Relaxed crystal structures

TiV8 (I4/mmm), relaxed in r2SCAN:
{"group": "I4/mmm", "cell": {"a": 7.465, "c": 4.484}, "sites": [["Ti", "2a", 0, 0, 0], ["V", "8h", 0.3317, 0.3317, 0], ["V", "8i", 0.3394, 0, 0]]}

TiV2 (I4/mmm), relaxed in r2SCAN:
{"group": "I4/mmm", "cell": {"a": 3.119, "c": 9.498}, "sites": [["Ti", "2a", 0, 0, 0], ["V", "4e", 0, 0, 0.3306]]}

TiV (P21/m), relaxed in r2SCAN:
{"group": "P2_1/m", "cell": {"a": 6.914, "b": 4.491, "c": 6.31, "beta": 103.6}, "sites": [["Ti", "2e", 0.0132, 0.25, 0.1329], ["Ti", "2e", 0.0019, 0.25, 0.6165], ["Ti", "2e", 0.6674, 0.25, 0.794], ["V", "2e", 0.3436, 0.25, 0.9512], ["V", "2e", 0.347, 0.25, 0.4633], ["V", "2e", 0.6661, 0.25, 0.2875]]}
